Relaxed structures from a DFT study of these cases:
- (dimethylamino)trimethylsilane adsorbed on hydroxylated monoclinic HfO2(-111), with 2.3 terminal OH and 2.3 bridging OH per nm²
- the reaction O-H* + SiMe3(NMe2) → O-SiMe3* + HNMe2 (SiMe3(NMe2) = (dimethylamino)trimethylsilane) on hydroxylated monoclinic HfO2(-111), with 2.3 terminal OH and 2.3 bridging OH per nm²
- the reaction SiMe3(NMe2) → SiMe3* + NMe2* (with further changes of bonds; SiMe3(NMe2) = (dimethylamino)trimethylsilane) on hydroxylated monoclinic HfO2(-111), with 2.3 terminal OH and 2.3 bridging OH per nm²

They can include metastable forms and reference structures, such as a clean host or a free molecule. Learned potentials proposed many of the starting structures, and made any amorphous part.

A slab (C5H27Hf36NO78Si), relaxed in r2SCAN+rVV10 with the first 45 atoms held:
148
Lattice="11.8704 0 0 -4.9449 11.0328 0 0 0 32.5" pbc="T T F"
H 5.751 0.775 6.004
H 0.148 4.439 6
H 6.411 8.122 6.001
O 6.536 0.742 6.556
O 0.933 4.409 6.553
O 7.196 8.091 6.554
H 7.313 2.317 6.789
H 1.708 5.995 6.787
H -3.897 9.674 6.787
O 7.827 3.063 7.194
O 2.221 6.74 7.193
O -3.384 10.418 7.194
O 10.59 0.437 7.717
O 4.985 4.115 7.717
O -0.62 7.793 7.717
O 4.18 0.523 7.891
O -1.425 4.201 7.891
O 4.84 7.878 7.891
O 1.743 1.992 8.309
Hf 9.5 2.307 8.263
O 8.008 5.67 8.308
Hf 3.895 5.984 8.263
O 2.403 9.348 8.307
Hf -1.71 9.662 8.263
Hf 6.26 0.164 8.485
O 8.253 0.694 8.528
Hf 3.756 2.563 8.468
Hf 0.655 3.841 8.484
O 2.648 4.372 8.528
Hf -1.849 6.241 8.467
Hf 6.92 7.519 8.484
O -2.957 8.05 8.527
Hf 4.416 9.918 8.467
Hf 0.508 0.409 8.787
Hf 6.774 4.087 8.787
Hf 1.168 7.764 8.787
O 5.817 2.116 9.188
O 0.213 5.793 9.187
O 6.478 9.47 9.187
O -0.556 2.245 9.378
O 5.71 5.923 9.378
O 0.104 9.6 9.378
O 8.502 3.201 9.728
O 2.897 6.879 9.728
O -2.708 10.556 9.728
O 3.7 2.765 10.435
O -1.906 6.439 10.433
O 4.358 10.119 10.433
O 6.614 0.151 10.788
O 1.006 3.827 10.795
O 7.273 7.501 10.784
O 0.204 0.305 10.945
O 6.471 3.974 10.939
O 0.864 7.651 10.936
Hf 5.492 1.978 11.295
Hf -0.112 5.651 11.291
Hf 6.153 9.334 11.293
Hf 5.995 5.953 11.539
Hf 0.391 9.63 11.542
O 4.226 0.414 11.617
Hf -0.275 2.285 11.597
O -1.381 4.09 11.615
O 4.884 7.768 11.614
O 9.624 1.678 11.689
O 4.017 5.36 11.672
O -1.585 9.035 11.671
Hf -2.701 10.853 11.747
Hf 8.523 3.493 11.757
Hf 2.906 7.173 11.75
Hf 8.362 0.11 11.981
Hf 2.755 3.798 11.982
Hf -2.849 7.476 11.976
O 1.771 1.799 12.35
O 8.035 5.467 12.349
O 2.428 9.144 12.349
O 7.241 1.954 12.515
O 1.625 5.629 12.515
O -3.975 9.31 12.494
O 4.557 3.012 12.841
O -1.048 6.676 12.843
O 5.209 10.353 12.844
O -0.29 2.55 13.633
O 5.983 6.21 13.57
O 0.375 9.875 13.57
O 3.199 7.199 13.921
O -2.408 10.872 13.912
O 8.82 3.533 13.955
O 2.435 3.663 14.077
O -3.188 7.35 14.059
O 3.079 10.998 14.069
Hf 1.461 1.683 14.488
Hf 7.731 5.355 14.487
Hf 2.126 9.033 14.51
O 5.595 1.385 14.722
O 6.255 8.742 14.742
Hf 7.593 1.918 14.769
Hf 4.497 3.203 14.803
O -0.01 5.072 14.85
Hf 1.988 5.599 14.799
Hf -1.108 6.902 14.796
Hf -3.622 9.281 14.792
Hf 5.149 10.56 14.807
O 0.241 0.089 14.995
O 6.514 3.758 15.025
Hf 5.006 7.143 15.032
O 0.909 7.443 15.006
Hf -0.601 10.82 15.026
Hf -1.286 3.486 15.221
O 9.644 1.544 15.395
O 4.078 5.243 15.396
O -1.554 8.92 15.408
O -2.367 5.4 15.53
O 3.271 1.66 15.566
O 3.919 9.016 15.577
O 0.522 2.69 16.091
O 6.688 6.388 16.099
O 1.058 10.049 16.087
H 1.052 3.434 16.476
H 7.203 7.145 16.485
H 1.583 10.822 16.459
O 7.298 1.198 16.684
O 1.821 4.992 16.748
O -3.902 8.703 16.733
H 8.134 1.015 17.122
H 11.354 0.477 17.191
H 2.675 4.935 17.186
H -3.09 8.66 17.246
H 8.343 4.516 17.362
N -1.622 3.658 17.714
H -1.631 5.765 17.724
H 8.281 2.817 17.85
H 0.002 5.052 17.801
H 9.747 0.298 17.963
C 8.793 3.762 18.008
C 10.783 0.612 18.11
C -1.028 4.958 18.143
H 1.568 2.304 18.31
Si -0.886 2.346 18.764
H 6.261 10.97 18.862
H 8.626 4.079 19.042
C 0.923 2.646 19.119
H -1.059 5.061 19.236
H 1.158 3.689 19.329
H 1.174 2.068 20.014
H 9.05 2.107 20.35
C 10.095 2.414 20.416
H 10.126 3.399 20.887
H 10.597 1.719 21.093

A slab (C5H27Hf36NO78Si), relaxed in r2SCAN+rVV10 with the first 45 atoms held:
148
Lattice="11.8704 0 0 -4.9449 11.0328 0 0 0 32.5" pbc="T T F"
H 5.751 0.775 6.004
H 0.148 4.439 6
H 6.411 8.122 6.001
O 6.536 0.742 6.556
O 0.933 4.409 6.553
O 7.196 8.091 6.554
H 7.313 2.317 6.789
H 1.708 5.995 6.787
H -3.897 9.674 6.787
O 7.827 3.063 7.194
O 2.221 6.74 7.193
O -3.384 10.418 7.194
O 10.59 0.437 7.717
O 4.985 4.115 7.717
O -0.62 7.793 7.717
O 4.18 0.523 7.891
O -1.425 4.201 7.891
O 4.84 7.878 7.891
O 1.743 1.992 8.309
Hf 9.5 2.307 8.263
O 8.008 5.67 8.308
Hf 3.895 5.984 8.263
O 2.403 9.348 8.307
Hf -1.71 9.662 8.263
Hf 6.26 0.164 8.485
O 8.253 0.694 8.528
Hf 3.756 2.563 8.468
Hf 0.655 3.841 8.484
O 2.648 4.372 8.528
Hf -1.849 6.241 8.467
Hf 6.92 7.519 8.484
O -2.957 8.05 8.527
Hf 4.416 9.918 8.467
Hf 0.508 0.409 8.787
Hf 6.774 4.087 8.787
Hf 1.168 7.764 8.787
O 5.817 2.116 9.188
O 0.213 5.793 9.187
O 6.478 9.47 9.187
O -0.556 2.245 9.378
O 5.71 5.923 9.378
O 0.104 9.6 9.378
O 8.502 3.201 9.728
O 2.897 6.879 9.728
O -2.708 10.556 9.728
O 3.707 2.784 10.428
O -1.911 6.451 10.434
O 4.371 10.135 10.442
O 6.622 0.141 10.8
O 1.006 3.839 10.773
O 7.286 7.526 10.804
O 0.201 0.291 10.948
O 6.469 3.978 10.938
O 0.863 7.663 10.946
Hf 5.497 1.974 11.29
Hf -0.112 5.655 11.282
Hf 6.154 9.336 11.298
Hf -0.271 2.284 11.536
Hf 6 5.965 11.541
O 4.221 0.415 11.56
O -1.39 4.085 11.589
O 4.881 7.771 11.567
Hf 0.378 9.641 11.598
O 9.631 1.659 11.711
O 4.037 5.371 11.707
O -1.599 9.036 11.694
Hf -2.69 10.871 11.736
Hf 8.509 3.483 11.758
Hf 2.903 7.187 11.759
Hf 8.353 0.102 12.004
Hf 2.759 3.813 11.965
Hf -2.848 7.467 12.009
O 1.768 1.826 12.313
O 8.021 5.458 12.353
O 2.418 9.153 12.376
O 7.227 1.941 12.514
O 1.631 5.641 12.494
O -3.97 9.323 12.575
O 4.549 2.987 12.836
O -1.071 6.642 12.835
O 5.194 10.259 12.891
O -0.265 2.583 13.557
O 6.028 6.351 13.573
O 0.371 9.94 13.624
O -2.336 10.958 13.84
O 8.806 3.504 13.922
O 3.221 7.213 13.923
O 2.444 3.695 14.054
O -3.212 7.318 14.104
O 3.089 11.021 14.104
Hf 1.497 1.728 14.461
Hf 7.75 5.363 14.506
Hf 2.095 9.054 14.524
Hf -3.518 9.383 14.743
O 0.243 0.155 14.827
O 5.564 1.387 14.834
Hf 7.561 1.911 14.816
Hf 4.503 3.223 14.794
O 0.018 5.035 14.762
Hf 2.004 5.619 14.804
Hf -1.101 6.834 14.789
Hf 5.177 10.58 14.839
Hf -1.256 3.447 15.038
O 6.507 3.766 14.972
O 0.915 7.432 15.002
Hf 5.034 7.165 15.065
O 6.4 8.822 15.138
O -1.499 8.796 15.169
Hf -0.712 10.825 15.194
O 9.677 1.553 15.434
O 4.077 5.285 15.427
O 3.246 1.766 15.576
O -2.344 5.293 15.586
O 3.937 9.015 15.557
O 0.43 2.682 16.103
O 6.675 6.298 16.074
O 1.051 10.05 16.151
H 0.95 3.436 16.489
O -2.602 10.414 16.453
H 1.566 10.792 16.551
O 1.733 4.994 16.734
H 1.903 0.143 16.849
O 7.339 1.385 16.777
H 6.779 6.033 17.052
H 8.178 1.307 17.24
H 2.548 4.942 17.239
H -2.655 6.98 17.373
H 6.445 8.633 17.692
H 7.275 3.708 17.985
H 5.109 4.67 18.328
H 8.732 4.676 18.264
C -2.545 7.311 18.41
H -2.207 8.349 18.391
C 7.73 4.461 18.639
N 6.922 5.683 18.631
C 6.576 8.591 18.777
H -1.766 6.702 18.872
C 5.544 5.398 19.022
H 4.94 6.306 18.979
H 7.057 9.526 19.08
H 5.591 8.565 19.246
Si 7.673 7.161 19.257
H 7.813 4.025 19.644
H 5.472 4.983 20.036
C 7.855 7.072 21.115
H 8.45 6.207 21.418
H -3.513 7.964 21.498
H 6.885 7.003 21.613

A slab (C5H27Hf36NO78Si), relaxed in r2SCAN+rVV10 with the first 45 atoms held:
148
Lattice="11.8704 0 0 -4.9449 11.0328 0 0 0 32.5" pbc="T T F"
H 5.751 0.775 6.004
H 0.148 4.439 6
H 6.411 8.122 6.001
O 6.536 0.742 6.556
O 0.933 4.409 6.553
O 7.196 8.091 6.554
H 7.313 2.317 6.789
H 1.708 5.995 6.787
H -3.897 9.674 6.787
O 7.827 3.063 7.194
O 2.221 6.74 7.193
O -3.384 10.418 7.194
O 10.59 0.437 7.717
O 4.985 4.115 7.717
O -0.62 7.793 7.717
O 4.18 0.523 7.891
O -1.425 4.201 7.891
O 4.84 7.878 7.891
O 1.743 1.992 8.309
Hf 9.5 2.307 8.263
O 8.008 5.67 8.308
Hf 3.895 5.984 8.263
O 2.403 9.348 8.307
Hf -1.71 9.662 8.263
Hf 6.26 0.164 8.485
O 8.253 0.694 8.528
Hf 3.756 2.563 8.468
Hf 0.655 3.841 8.484
O 2.648 4.372 8.528
Hf -1.849 6.241 8.467
Hf 6.92 7.519 8.484
O -2.957 8.05 8.527
Hf 4.416 9.918 8.467
Hf 0.508 0.409 8.787
Hf 6.774 4.087 8.787
Hf 1.168 7.764 8.787
O 5.817 2.116 9.188
O 0.213 5.793 9.187
O 6.478 9.47 9.187
O -0.556 2.245 9.378
O 5.71 5.923 9.378
O 0.104 9.6 9.378
O 8.502 3.201 9.728
O 2.897 6.879 9.728
O -2.708 10.556 9.728
O 3.698 2.762 10.434
O -1.907 6.44 10.435
O 4.359 10.119 10.432
O 6.613 0.15 10.786
O 1.003 3.828 10.796
O 7.276 7.501 10.787
O 0.204 0.304 10.944
O 6.471 3.975 10.938
O 0.864 7.652 10.936
Hf 5.492 1.977 11.294
Hf -0.116 5.654 11.296
Hf 6.156 9.333 11.292
Hf 5.997 5.952 11.539
Hf 0.39 9.63 11.541
O 4.224 0.414 11.618
Hf -0.274 2.284 11.598
O -1.381 4.089 11.62
O 4.886 7.768 11.61
O 9.625 1.677 11.686
O 4.017 5.361 11.671
Hf 2.908 7.175 11.746
O -1.587 9.036 11.672
Hf -2.703 10.854 11.748
Hf 8.523 3.491 11.758
Hf 8.362 0.11 11.977
Hf 2.755 3.796 11.978
Hf -2.845 7.475 11.985
O 2.43 9.146 12.346
O 1.765 1.8 12.355
O 8.037 5.464 12.353
O 7.242 1.952 12.51
O 1.628 5.631 12.511
O -3.975 9.31 12.499
O 4.555 3.014 12.834
O 5.212 10.355 12.841
O -1.05 6.677 12.853
O -0.296 2.545 13.639
O 5.985 6.212 13.569
O 0.376 9.874 13.567
O 3.207 7.203 13.914
O -2.416 10.877 13.914
O 8.82 3.52 13.956
O 2.434 3.66 14.073
O -3.188 7.348 14.069
O 3.08 10.999 14.068
Hf 1.454 1.684 14.501
Hf 7.731 5.35 14.487
Hf 2.127 9.035 14.506
O 5.594 1.382 14.696
O 6.257 8.74 14.743
Hf 7.594 1.911 14.769
Hf 4.497 3.2 14.796
O -0.009 5.071 14.835
Hf 1.993 5.603 14.774
Hf -1.113 6.904 14.818
Hf -3.622 9.284 14.795
Hf 5.152 10.56 14.803
O 0.237 0.088 15.02
O 6.509 3.757 15.012
Hf 5.008 7.141 15.03
O 0.913 7.445 14.987
Hf -0.603 10.824 15.019
Hf -1.28 3.496 15.217
O 9.641 1.533 15.411
O 4.073 5.243 15.391
O -1.556 8.93 15.402
O -2.367 5.386 15.525
O 3.275 1.661 15.564
O 3.921 9.017 15.576
O 0.523 2.705 16.105
O 6.687 6.384 16.102
O 1.058 10.051 16.085
H 1.046 3.462 16.47
H 7.204 7.144 16.48
H 1.571 10.828 16.461
O 7.234 1.243 16.691
O 1.797 5.03 16.729
O 7.974 8.687 16.736
H 8.099 3.338 17.108
H -0.005 6.419 17.145
H 2.65 4.982 17.171
H 7.998 1.14 17.262
H -3.085 8.672 17.25
H -1.738 6.782 17.56
H 9.827 1.519 17.715
N 10.127 3.611 17.74
H 8.477 4.962 17.672
C 8.672 3.905 17.842
C -0.76 6.469 17.934
H -0.446 2.009 18.227
C 10.37 2.258 18.303
H -0.417 7.233 18.637
H 1.268 3.561 18.657
H 8.282 3.618 18.824
Si -0.897 4.824 18.802
H 10.045 2.197 19.349
C 0.719 4.121 19.41
H 1.359 4.944 19.737
H 9.008 5.664 20.128
H 0.543 3.472 20.271
C -1.946 5.108 20.331
H 9.653 4.181 20.84
H -1.353 5.698 21.036

A slab (C5H27Hf36NO78Si), relaxed in r2SCAN+rVV10 with the first 45 atoms held:
148
Lattice="11.8704 0 0 -4.9449 11.0328 0 0 0 32.5" pbc="T T F"
H 5.751 0.775 6.004
H 0.148 4.439 6
H 6.411 8.122 6.001
O 6.536 0.742 6.556
O 0.933 4.409 6.553
O 7.196 8.091 6.554
H 7.313 2.317 6.789
H 1.708 5.995 6.787
H -3.897 9.674 6.787
O 7.827 3.063 7.194
O 2.221 6.74 7.193
O -3.384 10.418 7.194
O 10.59 0.437 7.717
O 4.985 4.115 7.717
O -0.62 7.793 7.717
O 4.18 0.523 7.891
O -1.425 4.201 7.891
O 4.84 7.878 7.891
O 1.743 1.992 8.309
Hf 9.5 2.307 8.263
O 8.008 5.67 8.308
Hf 3.895 5.984 8.263
O 2.403 9.348 8.307
Hf -1.71 9.662 8.263
Hf 6.26 0.164 8.485
O 8.253 0.694 8.528
Hf 3.756 2.563 8.468
Hf 0.655 3.841 8.484
O 2.648 4.372 8.528
Hf -1.849 6.241 8.467
Hf 6.92 7.519 8.484
O -2.957 8.05 8.527
Hf 4.416 9.918 8.467
Hf 0.508 0.409 8.787
Hf 6.774 4.087 8.787
Hf 1.168 7.764 8.787
O 5.817 2.116 9.188
O 0.213 5.793 9.187
O 6.478 9.47 9.187
O -0.556 2.245 9.378
O 5.71 5.923 9.378
O 0.104 9.6 9.378
O 8.502 3.201 9.728
O 2.897 6.879 9.728
O -2.708 10.556 9.728
O 3.698 2.766 10.435
O -1.907 6.444 10.435
O 4.36 10.12 10.435
O 6.613 0.149 10.787
O 1.007 3.825 10.788
O 7.275 7.502 10.789
O 0.206 0.299 10.938
O 6.47 3.975 10.938
O 0.865 7.656 10.94
Hf 5.49 1.977 11.296
Hf -0.116 5.656 11.298
Hf 6.154 9.331 11.296
Hf -0.268 2.276 11.545
Hf 5.998 5.953 11.545
O 4.223 0.414 11.614
O -1.38 4.09 11.622
O 4.887 7.768 11.621
Hf 0.391 9.634 11.554
O 9.624 1.682 11.674
O 4.019 5.358 11.674
Hf 2.906 7.172 11.75
O -1.582 9.036 11.686
Hf 8.51 3.495 11.752
Hf -2.697 10.85 11.753
Hf 8.362 0.12 11.984
Hf 2.754 3.797 11.985
Hf -2.847 7.471 11.99
O 1.768 1.794 12.357
O 8.034 5.468 12.356
O 2.432 9.15 12.353
O 7.233 1.95 12.508
O 1.63 5.63 12.503
O -3.969 9.306 12.504
O 4.55 3.005 12.848
O 5.216 10.369 12.844
O -1.057 6.677 12.852
O -0.281 2.529 13.58
O 5.98 6.198 13.576
O 0.389 9.917 13.584
O 8.8 3.518 13.922
O 3.202 7.199 13.918
O -2.404 10.891 13.932
O 2.419 3.664 14.08
O -3.188 7.323 14.083
O 3.092 11.015 14.081
Hf 1.47 1.681 14.511
Hf 7.731 5.355 14.514
Hf 2.135 9.036 14.5
O 6.251 8.744 14.72
O 5.594 1.392 14.765
Hf 7.589 1.923 14.806
Hf 4.493 3.216 14.81
O -0.011 5.067 14.758
Hf 1.984 5.607 14.8
Hf -1.116 6.888 14.821
Hf -3.617 9.271 14.807
Hf 5.159 10.563 14.807
O 0.247 0.088 15.026
Hf -1.263 3.463 15.036
O 6.509 3.768 15.018
Hf 5.009 7.144 15.033
O 0.905 7.452 14.983
Hf -0.606 10.827 15.063
O 9.663 1.568 15.416
O 4.053 5.244 15.412
O -1.533 8.913 15.356
O 3.259 1.687 15.566
O -2.353 5.327 15.58
O 3.928 9.019 15.573
O 0.416 2.714 16.107
O 6.68 6.396 16.098
O 1.112 10.053 16.095
H 0.931 3.466 16.5
H 7.2 7.173 16.465
H 1.627 10.811 16.486
O 7.315 1.315 16.738
O 1.701 5.043 16.743
O 7.99 8.63 16.702
H -3.09 8.419 17.246
H 8.123 1.267 17.256
H 2.513 4.985 17.255
H -0.765 6.504 17.331
H -2.212 10.764 17.448
H -0.045 8.133 17.509
H -0.45 10.443 17.704
C -0.592 7.343 18.027
C -1.404 10.688 18.183
H 9.061 5.969 18.301
N -1.864 7.823 18.549
H 3.649 0.634 18.654
H 0.059 6.913 18.801
C -2.658 6.719 19.084
H 7.583 9.562 19.312
H 8.23 7.074 19.396
Si -1.836 9.35 19.419
H -2.175 6.224 19.939
C -3.54 9.659 20.102
H 0.455 9.201 20.373
H -3.597 10.677 20.495
C -0.552 9.328 20.778
H -3.8 8.978 20.914
H -0.563 10.263 21.344
H -0.733 8.513 21.484

A slab (C5H27Hf36NO78Si), relaxed in r2SCAN+rVV10 with the first 45 atoms held:
148
Lattice="11.8704 0 0 -4.9449 11.0328 0 0 0 32.5" pbc="T T F"
H 5.751 0.775 6.004
H 0.148 4.439 6
H 6.411 8.122 6.001
O 6.536 0.742 6.556
O 0.933 4.409 6.553
O 7.196 8.091 6.554
H 7.313 2.317 6.789
H 1.708 5.995 6.787
H -3.897 9.674 6.787
O 7.827 3.063 7.194
O 2.221 6.74 7.193
O -3.384 10.418 7.194
O 10.59 0.437 7.717
O 4.985 4.115 7.717
O -0.62 7.793 7.717
O 4.18 0.523 7.891
O -1.425 4.201 7.891
O 4.84 7.878 7.891
O 1.743 1.992 8.309
Hf 9.5 2.307 8.263
O 8.008 5.67 8.308
Hf 3.895 5.984 8.263
O 2.403 9.348 8.307
Hf -1.71 9.662 8.263
Hf 6.26 0.164 8.485
O 8.253 0.694 8.528
Hf 3.756 2.563 8.468
Hf 0.655 3.841 8.484
O 2.648 4.372 8.528
Hf -1.849 6.241 8.467
Hf 6.92 7.519 8.484
O -2.957 8.05 8.527
Hf 4.416 9.918 8.467
Hf 0.508 0.409 8.787
Hf 6.774 4.087 8.787
Hf 1.168 7.764 8.787
O 5.817 2.116 9.188
O 0.213 5.793 9.187
O 6.478 9.47 9.187
O -0.556 2.245 9.378
O 5.71 5.923 9.378
O 0.104 9.6 9.378
O 8.502 3.201 9.728
O 2.897 6.879 9.728
O -2.708 10.556 9.728
O 3.698 2.765 10.434
O -1.907 6.441 10.433
O 4.36 10.119 10.435
O 6.615 0.145 10.786
O 1.008 3.826 10.787
O 7.271 7.505 10.792
O 0.205 0.298 10.938
O 6.469 3.98 10.944
O 0.866 7.653 10.938
Hf 5.493 1.979 11.295
Hf -0.113 5.655 11.293
Hf 6.152 9.33 11.293
Hf -0.268 2.276 11.543
Hf 0.392 9.63 11.54
O 4.224 0.414 11.612
O -1.381 4.091 11.618
Hf 5.991 5.961 11.587
O 4.885 7.767 11.612
O 9.625 1.679 11.673
Hf 8.509 3.495 11.748
O 4.021 5.355 11.683
O -1.588 9.04 11.672
Hf -2.699 10.853 11.749
Hf 2.917 7.169 11.758
Hf 8.363 0.118 11.983
Hf 2.758 3.79 11.981
Hf -2.851 7.477 11.979
O 1.772 1.794 12.353
O 8.028 5.475 12.352
O 2.434 9.141 12.353
O 7.236 1.951 12.499
O 1.637 5.63 12.504
O -3.979 9.308 12.51
O 4.553 3.005 12.847
O -1.054 6.692 12.832
O 5.216 10.351 12.851
O -0.282 2.519 13.571
O 5.965 6.231 13.629
O 0.384 9.895 13.565
O 8.803 3.514 13.913
O -2.407 10.88 13.919
O 3.224 7.193 13.951
O 2.431 3.655 14.077
O -3.173 7.339 14.074
O 3.082 11.02 14.071
Hf 1.467 1.68 14.512
Hf 7.73 5.355 14.49
Hf 2.132 9.03 14.493
O 5.597 1.393 14.744
O -0.012 5.062 14.692
Hf 7.591 1.925 14.797
Hf 4.495 3.21 14.812
Hf 1.989 5.597 14.778
Hf -1.11 6.879 14.793
O 6.258 8.749 14.838
Hf -3.614 9.282 14.792
Hf 5.153 10.57 14.811
O 0.246 0.093 15.004
Hf -1.258 3.468 15.024
O 6.508 3.766 15.005
O 0.903 7.44 14.992
Hf -0.596 10.822 15.026
Hf 4.999 7.155 15.201
O 9.66 1.564 15.41
O -1.527 8.921 15.386
O 4.048 5.229 15.457
O 3.898 9.044 15.547
O 3.263 1.664 15.574
O -2.332 5.336 15.56
O 0.409 2.71 16.089
O 6.779 6.361 16.078
O 1.08 10.073 16.087
H 0.921 3.484 16.468
H 7.304 7.093 16.476
H 1.599 10.827 16.477
O 7.313 1.327 16.733
O 1.63 4.967 16.688
O -3.791 8.715 16.745
H 8.122 1.292 17.25
H 2.407 4.904 17.248
H -2.934 8.678 17.178
H 1.782 7.469 17.255
H 5.954 9.493 17.602
H 4.194 9.649 17.879
N 4.971 7.691 18.107
H 4.075 4.841 18.172
C 5.109 9.161 18.213
C 1.968 7.763 18.285
H 1.919 8.853 18.331
H 7.062 7.573 18.371
H 6.224 6.022 18.51
C 6.166 7.082 18.744
H 1.131 7.372 18.873
Si 3.543 7.126 19.027
C 3.682 5.26 19.104
H 5.319 9.468 19.247
H 2.717 4.797 19.325
H 6.15 7.214 19.834
H 4.372 4.964 19.897
C 3.588 7.784 20.784
H 3.478 8.87 20.817
H 2.741 7.36 21.329
H 4.491 7.516 21.335

A slab (C5H27Hf36NO78Si), relaxed in r2SCAN+rVV10 with the first 45 atoms held:
148
Lattice="11.8704 0 0 -4.9449 11.0328 0 0 0 32.5" pbc="T T F"
H 5.751 0.775 6.004
H 0.148 4.439 6
H 6.411 8.122 6.001
O 6.536 0.742 6.556
O 0.933 4.409 6.553
O 7.196 8.091 6.554
H 7.313 2.317 6.789
H 1.708 5.995 6.787
H -3.897 9.674 6.787
O 7.827 3.063 7.194
O 2.221 6.74 7.193
O -3.384 10.418 7.194
O 10.59 0.437 7.717
O 4.985 4.115 7.717
O -0.62 7.793 7.717
O 4.18 0.523 7.891
O -1.425 4.201 7.891
O 4.84 7.878 7.891
O 1.743 1.992 8.309
Hf 9.5 2.307 8.263
O 8.008 5.67 8.308
Hf 3.895 5.984 8.263
O 2.403 9.348 8.307
Hf -1.71 9.662 8.263
Hf 6.26 0.164 8.485
O 8.253 0.694 8.528
Hf 3.756 2.563 8.468
Hf 0.655 3.841 8.484
O 2.648 4.372 8.528
Hf -1.849 6.241 8.467
Hf 6.92 7.519 8.484
O -2.957 8.05 8.527
Hf 4.416 9.918 8.467
Hf 0.508 0.409 8.787
Hf 6.774 4.087 8.787
Hf 1.168 7.764 8.787
O 5.817 2.116 9.188
O 0.213 5.793 9.187
O 6.478 9.47 9.187
O -0.556 2.245 9.378
O 5.71 5.923 9.378
O 0.104 9.6 9.378
O 8.502 3.201 9.728
O 2.897 6.879 9.728
O -2.708 10.556 9.728
O 3.699 2.766 10.434
O -1.907 6.441 10.433
O 4.36 10.119 10.434
O 6.615 0.145 10.786
O 1.008 3.826 10.787
O 7.271 7.504 10.792
O 0.205 0.299 10.938
O 6.47 3.981 10.944
O 0.866 7.653 10.938
Hf 5.494 1.979 11.295
Hf -0.113 5.655 11.293
Hf 6.152 9.33 11.293
Hf -0.268 2.276 11.543
Hf 0.392 9.63 11.54
O 4.224 0.414 11.611
O -1.381 4.091 11.618
Hf 5.991 5.962 11.588
O 4.886 7.767 11.613
O 9.625 1.679 11.673
Hf 8.509 3.495 11.748
O 4.022 5.355 11.684
O -1.588 9.04 11.673
Hf -2.699 10.853 11.749
Hf 2.917 7.169 11.757
Hf 8.363 0.118 11.983
Hf 2.758 3.79 11.981
Hf -2.85 7.477 11.979
O 1.772 1.795 12.353
O 8.028 5.475 12.353
O 2.434 9.141 12.354
O 7.236 1.951 12.5
O 1.637 5.63 12.504
O -3.979 9.308 12.51
O 4.553 3.004 12.847
O -1.053 6.692 12.832
O 5.216 10.35 12.851
O -0.281 2.521 13.571
O 5.966 6.233 13.631
O 0.385 9.897 13.564
O 8.804 3.515 13.912
O -2.407 10.88 13.918
O 3.226 7.193 13.952
O 2.432 3.656 14.076
O -3.173 7.34 14.075
O 3.083 11.021 14.07
Hf 1.468 1.68 14.512
Hf 7.731 5.355 14.49
Hf 2.132 9.03 14.492
O 5.597 1.393 14.744
O -0.011 5.063 14.692
Hf 7.593 1.925 14.796
Hf 4.497 3.209 14.812
Hf 1.992 5.597 14.778
Hf -1.108 6.879 14.793
O 6.259 8.75 14.841
Hf -3.612 9.283 14.793
Hf 5.154 10.57 14.81
O 0.246 0.094 15.001
Hf -1.257 3.469 15.024
O 6.509 3.766 15.005
O 0.904 7.441 14.991
Hf -0.595 10.823 15.026
Hf 5 7.157 15.203
O 9.661 1.565 15.409
O -1.525 8.921 15.384
O 4.049 5.229 15.459
O 3.898 9.045 15.546
O 3.264 1.663 15.573
O -2.331 5.336 15.559
O 0.409 2.71 16.089
O 6.78 6.359 16.08
O 1.08 10.073 16.087
H 0.921 3.485 16.466
H 7.305 7.091 16.479
H 1.599 10.827 16.477
O 7.313 1.325 16.732
O 1.632 4.964 16.686
O -3.788 8.727 16.747
H 8.121 1.287 17.25
H 2.411 4.896 17.243
H 1.806 7.487 17.239
H -2.929 8.692 17.179
H 5.95 9.507 17.602
H 4.185 9.646 17.865
H 4.101 4.845 18.14
N 4.978 7.697 18.098
C 5.102 9.167 18.206
C 1.975 7.748 18.281
H 7.071 7.594 18.361
H 1.906 8.834 18.364
H 6.243 6.038 18.507
C 6.179 7.098 18.736
H 1.14 7.32 18.844
Si 3.555 7.116 19.016
C 3.71 5.251 19.079
H 5.302 9.475 19.241
H 2.751 4.777 19.302
H 6.161 7.235 19.826
H 4.407 4.954 19.865
C 3.597 7.759 20.778
H 3.484 8.844 20.822
H 2.749 7.328 21.317
H 4.499 7.488 21.329
